Relaxed crystal structures

Rb2NaGaF6 (Fm-3m), relaxed in HSE06:
{"group": "Fm-3m", "cell": {"a": 8.468}, "sites": [["Rb", "8c", 0.25, 0.25, 0.25], ["Na", "4a", 0, 0, 0], ["Ga", "4b", 0.5, 0.5, 0.5], ["F", "24e", 0.2748, 0, 0]]}
